Relaxed structures: amorphous Ge14Se72S14

A learned potential made each cell by melting and quenching, and DFT then relaxed it at 0 K.

A cell of the glass, with its volume free (14 Ge, 14 S and 72 Se atoms), relaxed in r2SCAN+rVV10:
100
Lattice="14.5312 0 0 0 14.5312 0 0 0 14.5312" pbc="T T T"
Ge 2.095 11.715 0.295
S 1.904 1.33 0.461
Se 6.629 4.566 0.501
Se 12.182 7.225 0.679
Se 3.622 7.455 0.683
Se 0.587 9.873 0.713
S 2.453 4.524 0.867
Se 10.153 2.338 1.328
Se 8.424 10.776 1.322
S 2.898 2.741 1.623
S 8.907 7.263 1.633
Se 0.633 5.479 1.84
Se 6.2 0.862 1.852
Se 0.926 0.078 1.974
Se 11.543 13.269 2.058
Se 2.449 12.849 2.344
Se 10.82 4.271 2.581
Se 6.064 13.236 2.807
Ge 11.256 0.957 2.924
Se 8.826 5.439 2.94
Se 8.251 12.452 2.941
Se 6.024 6.807 2.962
Se 13.34 2.099 3.128
Se 2.086 8.305 3.127
Se 3.681 10.07 3.255
Se 13.371 12.489 3.301
Se 7.307 2.053 3.529
S 4.492 5.362 3.656
Se 12.487 9.155 4.332
Se 6.151 8.616 4.449
S 10.287 1.086 4.941
Se 12.271 11.407 5.07
Se 5.652 2.316 5.214
Se 2.442 7.138 5.155
Ge 13.807 1.496 5.378
S 3.277 10.697 5.392
Se 5.52 4.625 5.485
Se 1.18 0.075 5.621
S 1.271 10.755 5.666
S 7.707 7.927 5.969
Se 11.926 0.181 6.149
Se 14.308 3.718 6.06
S 13.214 8.172 6.152
Ge 0.906 8.579 6.285
Se 8.516 11.716 6.282
Se 6.23 11.341 6.635
Se 9.043 4.621 6.701
Ge 6.684 9.155 7.525
Se 3.109 2.84 7.674
S 0.998 0.173 7.843
Se 10.518 3.355 7.987
S 9.272 1.524 8.064
Se 2.545 5.101 8.072
Se 7.234 4.663 8.248
Se 11.427 10.716 8.189
Ge 0.3 4.255 8.349
Se 4.924 7.771 8.353
Se 13.864 13.397 8.385
Se 12.95 5.738 8.478
Se 1.386 8.132 8.629
Ge 9.147 11.311 8.552
S 3.289 9.206 8.935
Se 0.364 11.319 8.998
Se 5.804 0.824 9.052
Ge 7.539 2.435 9.142
S 8.111 9.431 9.237
Se 4.035 2.161 9.759
Se 8.734 13.216 9.885
Se 12.032 9.504 10.088
Se 0.428 2.858 10.24
Se 3.793 12.84 10.265
Se 5.441 11.181 10.606
Se 12.509 5.886 10.773
Se 11.319 2.01 11.028
Se 13.727 10.939 10.979
Se 8.621 5.078 11.08
Se 12.598 0.077 11.433
Ge 13.01 3.636 11.395
Se 7.807 2.853 11.471
Ge 7.351 12.255 11.584
Se 3.076 13.955 12.176
Se 3.193 9.738 12.344
Se 8.694 10.346 12.269
Se 0.684 6.931 12.572
Se 9.873 5.492 13.028
Se 4.597 6.815 13.037
Se 1.118 12.979 13.038
Se 5.307 4.541 13.111
Se 6.718 8.006 13.069
Se 6.975 13.753 13.256
Se 11.479 8.599 13.429
Se 13.345 3.688 13.744
Se 9.766 13.972 13.663
Se 12.299 14.216 13.731
Ge 1.895 8.463 13.885
Se 12.023 10.875 13.936
Ge 9.725 11.62 14.017
Se 4.209 10.952 14.086
Ge 13.989 5.896 14.33
Ge 8.061 6.371 14.285

A cell of the glass, with its volume free (14 Ge, 14 S and 72 Se atoms), relaxed in r2SCAN+rVV10:
100
Lattice="14.5574 0 0 0 14.5574 0 0 0 14.5574" pbc="T T T"
S 10.417 3.723 0.03
Se 12.602 12.964 0.016
Se 12.533 2.961 0.147
Ge 0.053 5.909 0.111
Se 13.803 8.147 0.265
Se 2.367 6.241 0.528
S 4.936 10.836 0.614
Ge 10.414 13.573 0.714
Se 10.393 8.151 0.923
Ge 2.727 10.633 0.922
Se 6.676 4.081 1.25
S 9.301 11.705 1.274
Se 1.556 2.408 1.408
Se 3.647 1.192 1.533
Se 13.468 4.453 1.664
Se 6.136 7.758 1.953
Se 1.947 12.639 1.958
Se 8.827 1.716 2.197
Se 2.155 8.737 2.247
Se 6.178 13.639 2.218
Se 10.713 0.331 2.643
Se 13.11 11.09 2.876
Se 0.465 1.144 3.042
Ge 5.971 5.613 2.963
Se 7.066 0.923 3.489
Se 13.36 7.38 3.475
Se 3.68 5.25 3.557
Ge 0.73 11.56 3.691
Se 5.426 8.754 4.04
Se 5.33 12.379 3.964
Se 2 9.703 4.367
Ge 12.611 9.407 4.452
Se 10.235 9.558 4.547
Se 6.781 10.559 4.514
Se 0.954 2.291 5.004
Se 7.144 5.597 5.059
Se 10.509 5.874 5.085
Se 12.873 5.906 5.256
Se 3.223 1.696 5.364
Ge 3.989 3.954 5.491
Se 0.79 12.885 5.645
Se 6.322 3.59 5.926
Se 9.904 7.863 6.173
Se 11.455 12.742 6.164
Se 1.763 6.673 6.436
S 13.498 9.556 6.516
Se 12.338 0.318 6.608
Ge 13.536 11.766 6.746
S 2.479 4.68 7.041
Se 10.463 3.315 7.211
S 12.643 3.503 7.295
Se 6.244 8.427 7.436
Se 2.994 9.991 7.781
S 8.535 12.831 8.234
S 0.981 0.87 8.254
Se 12.818 6.876 8.334
Se 1.861 8.048 8.375
Se 6.633 13.943 8.36
Se 10.085 1.369 8.537
Se 6.267 6.447 8.732
Se 5.159 10.034 8.734
Ge 13.539 14.505 8.67
Se 13.462 4.657 8.991
Se 8.52 6.017 8.964
Se 13.78 12.176 9.066
Se 8.442 10.915 9.34
Se 8.246 2.524 9.603
Se 4.101 3.846 9.756
Se 6.962 0.676 10.287
Ge 1.647 1.062 10.386
Se 12.24 7.846 10.365
Se 12.653 1.099 10.547
Se 3.569 14.261 10.72
Se 2.096 3.354 10.841
S 9.056 6.503 11.126
S 14.218 8.396 11.225
Se 0.767 6.496 11.279
Se 5.79 3.701 11.41
S 10.519 5.16 11.443
Ge 8.529 11.696 11.602
Se 3.148 10.798 11.848
Se 10.112 13.468 11.805
Se 14.504 0.351 11.891
Se 4.274 7.43 11.853
Se 6.335 8.557 12.257
Se 6.447 12.536 12.374
Se 9.805 3.305 12.514
Se 14.017 4.987 12.568
S 9.085 9.753 12.585
Ge 5.055 5.443 12.865
Ge 5.243 10.577 12.961
Se 3.268 13.936 13.005
Se 1.679 9.919 13.463
Se 9.19 0.166 13.561
S 12.24 10.98 13.643
Se 4.441 1.289 13.944
S 11.848 7.528 13.949
Se 3.29 4.351 14.019
Se 7.044 5.779 14.223
Ge 10.249 10.281 14.437

A cell of the glass, with its volume free (14 Ge, 14 S and 72 Se atoms), relaxed in r2SCAN+rVV10:
100
Lattice="14.4699 0 0 0 14.4699 0 0 0 14.4699" pbc="T T T"
Se 7.918 2.083 0.46
S 0.111 13.183 0.529
Se 5.545 11.496 0.637
Ge 9.637 0.445 0.726
Se 12.318 10.391 0.732
Se 2.227 13.867 0.889
Se 11.572 5.173 0.987
Se 14.356 9.267 0.977
Se 12.964 2.002 1.275
Se 2.944 7.111 1.458
Se 6.329 0.738 1.582
Se 9.846 7.975 1.622
Ge 13.722 5.803 1.804
Se 8.187 9.595 1.918
Se 6.339 5.397 2.162
Se 2.723 11.035 2.423
Se 13.718 12.89 2.512
Se 2.876 2.5 2.57
Se 4.843 12.21 2.771
Se 14.041 7.921 2.873
Se 9.16 11.517 2.89
Se 10.087 0.114 3.03
Ge 12.455 0.479 2.955
Se 10.558 4.753 3.08
Ge 4.596 6.7 3.101
S 14.319 4.395 3.451
Se 1.702 0.873 3.809
Se 5.412 8.729 4.023
S 6.347 2.94 4.051
Ge 4.159 3.319 4.412
Ge 12.359 3.81 4.352
Se 1.449 11.035 4.356
Se 7.499 7.912 4.675
Se 3.421 5.549 4.797
Se 12.639 1.533 5.089
Se 8.513 11.644 5.156
Se 12.359 11.807 5.255
Se 6.772 1.172 5.384
Se 2.11 9.085 5.506
Se 8.97 1.768 5.781
Se 1.409 2.097 5.804
S 6.894 6.168 5.959
Se 4.732 11.264 6.246
S 3.566 2.291 6.318
Se 9.77 5.302 6.301
Se 13.114 8.482 6.344
Ge 10.442 11.018 6.438
Se 12.057 4.75 6.534
Se 4.105 13.487 6.577
Se 10.741 8.634 6.752
Se 13.823 11.385 7.028
S 3.209 9.988 7.216
Se 8.641 3.52 7.353
Se 0.576 5.518 7.363
Se 5.299 6.64 7.375
Se 7.52 9.647 7.72
Se 14.246 13.681 7.687
Se 14.013 7.533 8.275
Se 10.285 12.43 8.372
Se 7.187 13.514 8.445
S 5.022 13.949 8.588
S 2.314 5.571 8.665
Se 10.72 1.903 8.9
Ge 6.523 7.915 8.975
Se 1.549 13.149 9.062
Ge 7.058 11.31 9.382
S 8.268 6.698 9.739
Se 10.348 4.086 10.011
Se 11.765 9.04 9.956
Se 4.778 11.03 9.982
Ge 10.482 11.03 10.312
Se 12.062 0.772 10.357
Se 3.049 2.532 10.547
Se 1.78 4.504 10.56
Se 5.076 8.785 10.701
Se 7.13 3.033 10.908
S 4.926 5.714 10.971
S 0.734 10.268 11.027
Ge 7.15 5.399 11.142
Se 0.769 12.487 11.201
Se 8.331 10.776 11.298
Ge 4.91 3.565 11.645
Se 13.293 9.444 11.741
Se 10.365 14.147 11.658
Se 11.632 12.198 12.038
Se 13.142 3.541 12.093
Se 10.799 3.545 12.187
Se 3.807 13.668 12.188
S 5.923 14.278 12.359
Se 13.574 5.795 12.661
Se 7.826 6.015 13.339
Se 2.517 0.744 13.456
S 4.684 3.654 13.888
Se 11.726 0.784 14.092
Se 4.391 7.582 14.147
Se 10.9 8.839 14.171
S 8.782 13.052 14.241
Ge 5.716 5.606 14.342
Se 0.695 5.599 14.37
Ge 6.575 13.532 14.402

A cell of the glass, with its volume free (14 Ge, 14 S and 72 Se atoms), relaxed in r2SCAN+rVV10:
100
Lattice="14.4873 0 0 0 14.4873 0 0 0 14.4873" pbc="T T T"
Se 8.527 3.484 0.318
Se 10.779 8.627 0.305
Se 0.621 13.707 0.924
Se 6.489 7.312 1.012
Se 4.293 13.161 1.001
Se 2.593 2.394 1.245
Se 10.631 1.055 1.341
Ge 12.621 11.101 1.527
Se 0.205 9.914 1.728
Se 7.031 0.253 1.884
S 10.834 9.891 2.129
S 0.306 6.311 2.196
Ge 9.836 3.133 2.291
Se 5.438 3.925 2.3
Se 8.481 6.545 2.324
Se 5.186 8.309 2.579
Se 11.583 4.704 2.665
Se 6.303 10.437 2.818
Se 13.721 8.07 2.897
Se 4.551 11.939 3.029
Se 12.807 12.739 3.242
Se 13.71 1.639 3.345
Ge 6.592 2.102 3.311
Se 2.235 6.16 3.293
Se 7.529 13.447 3.791
Se 1.307 2.4 4.175
Se 8.611 2.883 4.303
Se 12.299 3.213 4.341
Se 5.32 4.934 4.435
Se 7.923 6.839 4.539
Se 10.957 12.157 4.562
Se 9.678 14.119 4.558
Se 1.502 9.78 5.142
Se 2.116 13.481 5.066
Se 8.818 8.9 5.219
Se 5.481 1.401 5.322
Se 10.975 7.83 5.37
Se 1.447 5.859 5.491
Se 4.067 3.305 5.568
Se 4.661 7.843 6.225
Se 12.457 9.302 6.337
S 4.843 11.317 6.285
Ge 2.598 11.533 6.313
Ge 2.286 7.909 6.38
Se 0.793 2.291 6.503
Se 13.497 13.125 6.811
Ge 0.971 14.449 6.918
S 11.691 4.74 7.435
Se 7.408 13.85 7.41
Se 10.908 1.244 7.523
S 4.888 9.663 7.474
S 6.417 5.462 7.857
Se 9.739 11.253 7.905
Se 7.817 3.746 8.035
S 7.657 11.765 8.234
Se 14.165 6.882 8.509
Ge 12.135 13.976 8.547
Se 12.642 8.649 8.608
Se 1.918 11.642 8.607
Ge 9.834 4.895 8.709
Se 1.766 7.977 8.726
Ge 11.979 2.941 8.774
Se 2.33 13.943 8.816
Se 6.052 0.372 8.966
S 9.367 7.01 9.038
Se 14.167 2.231 9.461
Ge 7.249 6.571 9.632
Se 10.938 12.273 9.674
Se 3.09 5.182 9.875
Se 6.509 8.764 10.125
Se 13.214 0.361 10.502
Se 4.493 3.314 10.476
Se 10.61 3.654 10.577
Se 7.564 0.925 10.718
Se 10.126 9.633 11.299
Se 7.107 5.247 11.619
Se 14.338 8.656 11.627
S 2.892 10.239 11.626
S 2.584 6.026 11.82
Ge 7.967 8.894 11.983
S 0.901 10.518 12.059
S 2.014 1 12.295
Se 13.739 3.986 12.337
S 4.257 7.118 12.457
Se 6.378 14.43 12.472
Ge 3.622 2.538 12.554
Se 8.503 6.702 12.861
Se 12.895 5.937 13.386
Se 3.573 8.992 13.354
Se 6.878 10.449 13.44
Ge 10.475 10.551 13.437
Se 5.612 1.8 13.66
Se 0.13 7.437 13.727
Se 12.323 11.98 13.791
S 10.101 2.124 13.916
Se 13.373 2.342 13.985
Se 8.649 11.934 13.974
Se 2.814 4.144 14.132
Ge 1.024 1.327 14.298
Se 2.331 12.389 14.475

A cell of the glass, with its volume free (14 Ge, 14 S and 72 Se atoms), relaxed in r2SCAN+rVV10:
100
Lattice="14.4537 0 0 0 14.4537 0 0 0 14.4537" pbc="T T T"
Se 7.613 11.275 0.025
Se 0.703 11.607 0.033
Se 13.209 1.977 0.138
Se 7.774 2.719 0.158
Ge 13.806 6.551 0.323
Se 10.398 9.107 0.259
S 7.401 6.64 0.362
Se 6.71 13.448 0.384
Se 11.716 5.514 0.552
Ge 5.408 7.647 0.63
Se 1.981 9.707 0.597
S 10.12 14.075 0.577
Se 3.523 6.381 1.334
Ge 2.056 1.092 1.5
Se 14.19 0.517 1.695
Ge 12.378 3.547 1.727
S 3.04 13.575 1.902
Se 8.347 14.055 1.94
S 5.607 9.3 2.145
Se 11.62 9.306 2.201
Se 7.589 5.59 2.299
Se 0.274 7.305 2.403
Se 10.265 2.998 2.685
Se 2.774 2.668 3.162
Se 14.067 3.704 3.411
Se 4.969 1.854 3.516
Se 4.166 6.162 3.635
Se 10.194 10.646 3.644
Se 8.184 7.415 3.707
Se 5.874 12.395 3.691
Ge 4.214 14.072 3.733
Se 10.905 1.001 3.764
Se 13.546 5.934 3.915
Ge 4.478 8.475 3.909
Se 10.287 6.688 4.31
Se 2.354 9.539 4.281
Se 12.975 12.075 5.197
Se 7.94 4.015 5.362
S 11.428 10.403 5.38
Se 2.783 13.704 5.597
Se 1.596 7.863 5.684
Se 5.764 8.752 5.91
Se 10.629 1.401 6.057
Se 9.818 5.162 6.112
Ge 6.13 12.186 6.05
S 8.121 11.23 6.396
Se 9.3 13.123 6.36
Se 6.172 5.109 6.48
Se 0.155 11.11 6.53
Se 2.735 1.378 6.698
Se 4.618 10.544 6.909
Se 12.759 1.664 7.013
Se 6.033 14.367 6.977
S 12.837 3.822 7.452
Se 2.344 8.342 7.957
Se 8.121 14.208 8.092
S 1.282 0.786 8.188
Se 5.712 3.715 8.313
Se 11.874 7.129 8.422
Se 9.58 7.628 8.491
Se 1.853 4.719 8.669
Se 14.398 12.084 8.65
Se 0.801 6.931 8.907
Se 10.986 11.545 8.949
S 3.461 12.413 9.296
Ge 12.295 3.771 9.639
Se 5.732 8.986 9.652
Se 12.966 10.66 9.851
Ge 2.495 14.342 9.885
S 10.359 2.657 10.03
Se 6.932 4.405 10.202
Se 10.733 13.529 10.182
Se 6.879 10.949 10.323
Se 12.311 5.999 10.444
Se 9.514 9.035 10.377
Se 4.115 1.478 10.575
Se 6.113 0.182 10.659
Se 1.468 3.804 10.725
Se 13.921 2.465 10.787
Ge 5.106 12.47 10.817
Se 1.661 9.913 11.175
S 5.491 5.564 11.427
Se 0.776 13.821 11.489
Ge 6.282 7.678 11.563
Se 8.859 13.351 11.578
Se 8.632 7.623 12.045
Se 10.52 2.607 12.242
Ge 1.876 11.944 12.451
Se 2.35 6.452 12.972
Se 4.138 12.375 12.989
Se 8.962 4.151 13.143
Ge 1.243 8.582 13.08
S 4.956 8.632 13.126
Se 11.269 10.763 13.24
S 13.514 8.206 13.294
Se 5.907 1.947 13.492
Se 2.445 1.817 13.711
S 0.71 5.117 13.708
Ge 9.559 12.339 13.661
Se 4.08 3.409 14.099

A cell of the glass, with its volume free (14 Ge, 14 S and 72 Se atoms), relaxed in r2SCAN+rVV10:
100
Lattice="14.4656 0 0 0 14.4656 0 0 0 14.4656" pbc="T T T"
Se 10.93 13.112 0.021
S 3.229 8.648 0.051
Se 2.542 13.348 0.099
Se 9.94 3.437 0.323
S 12.291 9.8 0.33
Se 0.065 7.099 0.396
Se 8.212 8.963 0.526
Se 1.221 9.413 0.455
Se 0.164 1.774 1.349
Se 5.24 13.455 1.309
Ge 5.649 1.347 1.548
Se 3.596 2.505 1.518
Se 10.847 6.585 1.468
Ge 12.02 11.621 1.588
Ge 2.2 0.61 1.739
Ge 12.716 8.072 1.662
Se 8.694 0.042 1.885
Se 11.329 2.808 2.112
Se 4.632 5.898 2.116
Se 5.473 9.968 2.153
Se 14.149 12.497 2.293
Se 9.237 7.911 2.477
S 14.247 4.796 3.072
Se 7.329 1.47 3.231
Se 7.411 10.87 3.249
Se 3.544 10.792 3.266
Se 6.008 4.544 3.461
Se 4.201 7.668 3.541
Se 10.79 11.017 3.549
Ge 4.277 13.036 3.458
Se 13.577 8.346 3.883
S 2.474 14.308 3.852
Se 10.644 3.975 4.001
Se 0.902 3.297 4.229
Se 13.065 6.098 4.441
Se 13.794 1.568 4.522
Se 4.585 3.094 4.63
Se 2.28 6.673 4.584
Se 14.047 11.744 4.56
Se 11.892 12.491 5.045
Se 9.762 2.233 5.351
Ge 6.671 11.21 5.508
Se 5.549 13.32 5.472
Se 1.757 8.401 6.05
Se 10.718 8.057 6.241
Se 7.111 7.858 6.332
Se 8.108 3.546 6.431
Se 5.405 9.465 6.51
Se 13.496 1.946 6.875
Se 4.756 3.772 6.92
Se 8.602 11.396 6.905
Se 1.041 4.767 7.109
Se 2.832 11.951 7.092
Ge 8.883 9.071 7.365
Se 2.638 3.078 7.574
Se 13.017 14.271 7.577
Se 12.413 8.422 7.827
Se 0.643 11.283 7.752
S 7.444 0.111 7.902
Se 10.632 14.224 7.888
Se 2.94 7.741 7.966
Ge 8.179 2.169 8.387
Se 1.279 6.31 8.866
Se 10.416 1.754 9.143
Ge 3.601 12.804 9.242
Se 3.947 0.661 9.514
Se 10.593 5.309 9.546
Ge 11.09 7.624 9.629
S 9.156 8.777 9.588
Se 5.752 12.049 9.65
Ge 6.281 0.169 9.843
S 1.098 10.639 9.812
Se 12.8 4.642 10.048
Se 6.792 2.726 10.146
S 5.72 8.237 10.37
Se 13.151 0.582 10.606
Se 5.522 6.045 10.573
S 1.822 12.367 10.618
Se 10.593 12.399 10.813
Se 12.907 12.718 10.84
Se 3.793 9.145 10.893
Se 1.553 3.373 11.216
S 12.145 8.02 11.585
Se 7.403 13.697 11.762
Se 1.05 6.785 11.913
Ge 13.169 6.035 11.962
Se 9.195 0.65 12.342
S 1.996 1.637 12.428
Se 12.564 1.699 12.623
S 2.059 5.031 12.703
Se 5.419 5.798 12.901
Se 10.182 11.464 12.933
Se 4.146 10.042 13.054
Se 8.624 7.477 13.269
Ge 0.105 0.995 13.569
S 7.51 5.596 13.57
Se 0.278 13.098 13.738
S 6.461 2.145 14.119
Se 13.022 5.055 14.077
Ge 8.571 1.5 14.456
